Relaxed point defects in Sr6CaSnB6O18 (R-3)

Each is one defect in a periodic cell, named by the atoms that it adds and removes. Nearby atoms may have rearranged, and its site needn't be the most stable one. Unless it was free, the lattice is the bulk crystal's, which may come from another functional.

One interstitial Mg atom (B24Ca4MgO72Sn4Sr24, charge +2), loosely relaxed in r2SCAN:
129
Lattice="-6.1546 -10.66 0 6.1546 -10.66 0 0 -7.1067 12.2707" pbc="T T T"
Sr 2.475 -12.041 0.168
Sr 0.646 -17.374 0.251
Sr -3.089 -13.139 0.286
O 1.765 -14.523 0.512
O -0.536 -12.504 0.546
O -1.166 -15.518 0.558
B 0.463 -9.13 0.804
B -2.018 -6.42 0.845
B 1.507 -5.665 0.832
O 1.469 -9.925 1.284
O -3.16 -6.991 1.332
O 1.689 -4.404 1.33
O 4.319 -10.929 1.435
O 0.607 -19.556 1.484
O -5.015 -12.06 1.466
O 1.776 -6.799 1.55
Sn 0.025 -14.185 1.552
O -0.641 -8.816 1.554
O -1.202 -5.621 1.6
O -1.552 -18.508 1.7
O 4.468 -13.315 1.71
O -3.039 -10.718 1.787
B -0.514 -19.243 2.194
B 4.547 -12.043 2.191
B -4.216 -11.259 2.228
O 0.61 -15.872 2.552
O -1.711 -13.779 2.602
O 1.183 -12.85 2.635
Sr -2.483 -16.314 2.742
Sr -0.68 -11.002 2.675
Sr 3.075 -15.155 2.819
Sr 3.05 -9.472 3.134
Ca -0.055 -7.096 3.053
Sr 0.518 -3.222 3.234
Sr -3.766 -8.498 3.313
O -0.596 -19.595 3.568
O 4.753 -11.894 3.587
O -4.548 -11.055 3.589
B 0.497 -16.262 3.895
B -2.11 -13.639 3.932
B 1.375 -12.721 4.02
O -3.326 -14.09 4.319
O 1.51 -17.011 4.428
O 1.283 -8.416 4.494
O 0.615 -5.382 4.522
Sn -0.138 -21.298 4.594
O -0.632 -15.944 4.596
O 1.145 -11.471 4.585
O -1.799 -7.689 4.603
O -2.915 -17.7 4.739
O 1.807 -13.793 4.737
O 4.618 -15.008 4.792
O -1.305 -12.946 4.804
O -1.528 -10.067 4.946
B 2.083 -7.561 5.2
B -0.478 -5.073 5.273
B -1.41 -8.746 5.365
O 0.297 -23.035 5.639
O 1.137 -20.068 5.636
O -1.835 -20.874 5.729
Sr -3.434 -11.788 5.839
Mg -0.558 -11.561 5.803
Sr -0.62 -18.104 5.856
Sr 3.771 -12.893 5.967
Ca 0.058 -14.446 6.164
Sr -3.703 -15.569 6.349
Sr 3.122 -16.794 6.373
Sr 1.387 -9.872 6.535
O 1.821 -7.41 6.595
O -0.519 -5.433 6.633
O -0.939 -8.574 6.675
B 0.378 -23.376 7.02
B 1.505 -19.917 6.998
B -1.85 -20.654 7.131
O 0.581 -12.271 7.349
O 1.765 -18.655 7.445
O -4.691 -13.44 7.419
O 1.256 -15.686 7.641
O -1.795 -14.529 7.588
O 1.77 -21.04 7.736
O -0.982 -19.809 7.741
O -1.612 -11.514 7.655
Sn 0.069 -7.081 7.688
O -0.669 -23.06 7.822
O 3.237 -10.514 7.808
O -1.621 -16.908 7.86
O 3.235 -14.355 7.885
B -0.508 -12.126 8.205
B -1.539 -15.638 8.347
B 2.069 -14.857 8.37
O 4.454 -17.445 8.654
O -4.907 -16.405 8.69
O 0.757 -8.719 8.724
Sr 3.699 -19.922 8.901
Sr -0.617 -25.232 9.022
Sr -2.93 -18.729 9.084
Ca 0.002 -21.334 9.281
Sr 0.62 -17.44 9.418
Sr -3.093 -13.144 9.414
O -0.471 -12.486 9.542
Sr 2.47 -12.063 9.546
O -1.246 -15.481 9.714
O 1.72 -14.542 9.691
B 4.137 -17.18 10.006
B -4.591 -16.283 10.06
B 0.552 -9.126 10.062
O 2.952 -17.673 10.469
O -4.479 -15.015 10.552
O 1.514 -9.918 10.613
O 1.215 -22.728 10.717
O 0.615 -19.574 10.712
O 4.949 -16.364 10.744
Sn -0.026 -14.172 10.706
O -0.613 -8.807 10.703
O -1.817 -21.608 10.761
O -4.315 -17.4 10.799
O 3.203 -21.392 10.905
O -1.696 -23.997 10.965
O -1.472 -18.42 11.011
B 2.047 -21.904 11.423
B -1.535 -22.737 11.474
B -0.47 -19.227 11.462
O 0.53 -15.86 11.727
O -1.739 -13.707 11.734
O 1.149 -12.864 11.738
Sr 3.071 -15.253 11.963
Sr -0.629 -10.965 12.001
Sr -2.49 -16.27 12.064
Ca 6.148 -17.74 12.237

One interstitial Mg atom (B24Ca4MgO72Sn4Sr24), loosely relaxed in r2SCAN:
129
Lattice="-6.1546 -10.66 0 6.1546 -10.66 0 0 -7.1067 12.2707" pbc="T T T"
Sr 0.688 -17.339 0.29
Sr -3.055 -13.244 0.294
Sr 2.365 -12.051 0.286
O -1.214 -15.508 0.476
O 1.726 -14.614 0.477
O -0.516 -12.517 0.477
B 0.433 -9.16 0.895
B -1.997 -6.453 0.895
B 1.562 -5.703 0.897
O 0.664 -19.598 1.413
O -5 -12.095 1.417
O 4.331 -10.944 1.415
O 1.429 -9.921 1.424
O -3.156 -6.933 1.422
O 1.724 -4.46 1.425
Sn 0 -14.213 1.515
O -0.691 -8.842 1.624
O 1.848 -6.836 1.623
O -1.158 -5.641 1.623
O -1.448 -18.484 1.652
O 4.418 -13.331 1.652
O -2.975 -10.828 1.653
B -0.443 -19.264 2.148
B 4.594 -12.071 2.149
B -4.154 -11.305 2.149
O 0.54 -15.9 2.546
O -1.732 -13.84 2.545
O 1.19 -12.9 2.547
Sr -2.399 -16.371 2.821
Sr 3.066 -15.211 2.819
Sr -0.672 -11.059 2.816
Ca -0.001 -7.107 2.98
Sr 3.075 -9.59 3.287
Sr -3.688 -8.525 3.284
Sr 0.612 -3.202 3.284
O -0.507 -19.619 3.502
O 4.935 -11.95 3.503
O -4.429 -11.069 3.503
B 0.504 -16.264 3.911
B -2.03 -13.624 3.91
B 1.524 -12.75 3.912
O 1.543 -17.015 4.384
O -3.2 -14.147 4.383
O 1.656 -11.476 4.386
Sn -0.001 -21.318 4.517
O -0.601 -15.952 4.649
O 1.805 -13.864 4.649
O -1.206 -12.823 4.648
O 1.156 -8.386 4.627
O -1.688 -7.47 4.627
O 0.528 -5.465 4.627
O -2.824 -18.008 4.672
O 4.696 -14.762 4.672
O -1.874 -9.872 4.67
B -1.622 -8.702 5.294
B 2.191 -7.712 5.295
B -0.572 -4.906 5.295
O 0.51 -23.008 5.549
O 1.207 -20.034 5.549
O -1.717 -20.918 5.55
Sr -0.583 -18.133 5.867
Sr 3.683 -12.755 5.861
Sr -3.102 -11.75 5.866
Mg -0.002 -7.107 5.972
Ca -0.004 -14.213 6.119
Sr 3.016 -16.769 6.454
Sr -3.723 -15.549 6.459
Sr 0.699 -10.321 6.455
O -1.207 -8.609 6.614
O 1.901 -7.399 6.614
O -0.7 -5.312 6.614
B 0.488 -23.316 6.924
B -1.975 -20.745 6.924
B 1.484 -19.897 6.924
O 1.546 -18.631 7.412
O -4.601 -13.343 7.412
O 3.051 -10.664 7.411
O 1.173 -15.594 7.609
O -1.786 -14.54 7.612
O 0.607 -12.504 7.608
O -0.626 -23.021 7.659
O 1.786 -21.009 7.659
O -1.163 -19.929 7.661
O 3.131 -14.221 7.845
O -1.561 -11.495 7.846
O -1.577 -16.923 7.852
B -1.491 -15.656 8.344
B 1.991 -14.78 8.342
B -0.506 -12.202 8.341
Sr -0.728 -25.168 8.832
Sr 3.696 -20.025 8.833
Sr -2.974 -18.768 8.831
O 3.754 -17.419 8.75
O -4.664 -15.86 8.75
O 0.898 -9.364 8.75
Sn -0.001 -7.104 8.867
Ca 0.002 -21.319 9.163
Sr 0.697 -17.378 9.431
Sr -3.089 -13.23 9.426
Sr 2.386 -12.024 9.432
O -1.191 -15.521 9.72
O 1.727 -14.587 9.718
O -0.537 -12.526 9.717
B 3.807 -17.122 10.083
B -4.427 -16.055 10.082
B 0.615 -9.461 10.083
O 1.203 -22.719 10.633
O -1.817 -21.662 10.633
O 0.609 -19.577 10.633
O -4.447 -17.379 10.567
O 4.968 -16.481 10.565
O -0.521 -8.778 10.566
Sn -0.001 -14.21 10.759
O -1.643 -24.05 10.904
O 3.185 -21.376 10.906
O -1.546 -18.534 10.905
O 2.795 -17.438 10.916
O -4.19 -15.021 10.914
O 1.397 -10.176 10.918
B -1.53 -22.773 11.374
B 2.022 -21.915 11.375
B -0.496 -19.27 11.375
O 0.487 -15.9 11.813
O -1.706 -13.788 11.811
O 1.218 -12.946 11.814
Sr -2.398 -16.387 12.048
Sr 3.08 -15.206 12.043
Sr -0.682 -11.047 12.045
Ca -0.002 -7.108 12.24

One interstitial Mg atom (B24Ca4MgO72Sn4Sr24, charge +1, atomic moments summing to 0.8 μB), loosely relaxed in r2SCAN:
129
Lattice="-6.1546 -10.66 0 6.1546 -10.66 0 0 -7.1067 12.2707" pbc="T T T"
Ca 0 -21.318 0.03
Sr 0.691 -17.353 0.277
Sr -3.064 -13.244 0.277
Sr 2.37 -12.042 0.282
O -1.199 -15.522 0.48
O 1.732 -14.597 0.481
O -0.535 -12.52 0.479
B 0.438 -9.165 0.881
B -2.005 -6.455 0.882
B 1.563 -5.695 0.881
O 0.668 -19.59 1.426
O -4.993 -12.102 1.424
O 4.322 -10.944 1.423
O 1.454 -9.909 1.394
O -3.158 -6.96 1.395
O 1.701 -4.443 1.393
Sn -0.003 -14.211 1.513
O -0.684 -8.849 1.613
O 1.85 -6.824 1.613
O -1.169 -5.644 1.615
O -1.457 -18.496 1.659
O 4.435 -13.331 1.656
O -2.981 -10.815 1.657
B -0.445 -19.262 2.16
B 4.593 -12.072 2.158
B -4.152 -11.304 2.159
O 0.552 -15.9 2.542
O -1.74 -13.849 2.542
O 1.182 -12.89 2.542
Sr -2.398 -16.379 2.815
Sr 3.074 -15.204 2.82
Sr -0.678 -11.055 2.817
Ca 0 -7.107 2.96
Sr 3.066 -9.582 3.29
Sr -3.679 -8.525 3.292
Sr 0.607 -3.212 3.293
O -0.507 -19.623 3.514
O 4.936 -11.945 3.512
O -4.433 -11.07 3.512
B 0.514 -16.261 3.907
B -2.034 -13.634 3.907
B 1.515 -12.743 3.908
O 1.55 -17.013 4.387
O -3.203 -14.158 4.386
O 1.647 -11.469 4.388
Sn -0.001 -21.321 4.541
O -0.594 -15.948 4.642
O 1.796 -13.859 4.641
O -1.208 -12.833 4.641
O 1.171 -8.371 4.633
O -1.682 -7.487 4.633
O 0.51 -5.459 4.633
O -2.814 -17.991 4.714
O 4.678 -14.762 4.714
O -1.866 -9.887 4.715
B -1.615 -8.709 5.321
B 2.195 -7.702 5.321
B -0.582 -4.908 5.321
O 0.529 -23.012 5.568
O -1.731 -20.932 5.567
O 1.201 -20.016 5.568
Sr -0.559 -18.116 5.866
Sr 3.657 -12.747 5.865
Sr -3.102 -11.78 5.865
Mg 0 -7.106 5.915
Ca 0 -14.211 6.114
Sr 3.027 -16.773 6.434
Sr -3.736 -15.555 6.437
Sr 0.704 -10.309 6.437
O -1.175 -8.589 6.636
O 1.871 -7.381 6.636
O -0.698 -5.349 6.636
B 0.472 -23.321 6.938
B -1.971 -20.728 6.938
B 1.496 -19.909 6.939
O 1.618 -18.653 7.456
O -4.655 -13.394 7.457
O 3.035 -10.59 7.456
O 1.17 -15.626 7.612
O -1.811 -14.522 7.611
O 0.637 -12.492 7.613
O -0.651 -23.001 7.655
O 1.781 -21.04 7.656
O -1.132 -19.916 7.655
O -1.614 -16.905 7.842
O 3.137 -14.266 7.843
O -1.525 -11.469 7.841
B -1.512 -15.639 8.341
B 1.988 -14.809 8.341
B -0.48 -12.192 8.341
O 3.995 -17.52 8.734
O -4.863 -16.02 8.735
O 0.866 -9.102 8.733
Sr -0.734 -25.127 8.832
Sr 3.667 -20.049 8.834
Sr -2.934 -18.783 8.834
Sn 0.001 -7.108 8.899
Ca -0.004 -21.32 9.179
Sr 0.61 -17.391 9.438
Sr -3.062 -13.156 9.437
Sr 2.447 -12.091 9.437
O -1.205 -15.51 9.713
O 1.723 -14.606 9.713
O -0.524 -12.521 9.713
B 3.885 -17.151 10.071
B -4.489 -16.11 10.072
B 0.601 -9.379 10.07
O 1.203 -22.721 10.648
O -1.816 -21.66 10.649
O 0.612 -19.577 10.647
O -4.493 -17.418 10.573
O 5.02 -16.5 10.572
O -0.53 -8.721 10.573
O 2.802 -17.436 10.799
O -4.196 -15.029 10.8
Sn -0.003 -14.212 10.751
O 1.389 -10.174 10.799
O -1.662 -24.049 10.902
O 3.194 -21.392 10.903
O -1.534 -18.517 10.902
B -1.528 -22.776 11.385
B 2.025 -21.914 11.386
B -0.498 -19.269 11.384
O 0.479 -15.906 11.796
O -1.71 -13.779 11.796
O 1.227 -12.949 11.795
Sr -2.41 -16.371 12.047
Sr -0.666 -11.048 12.05
Sr 3.072 -15.218 12.052
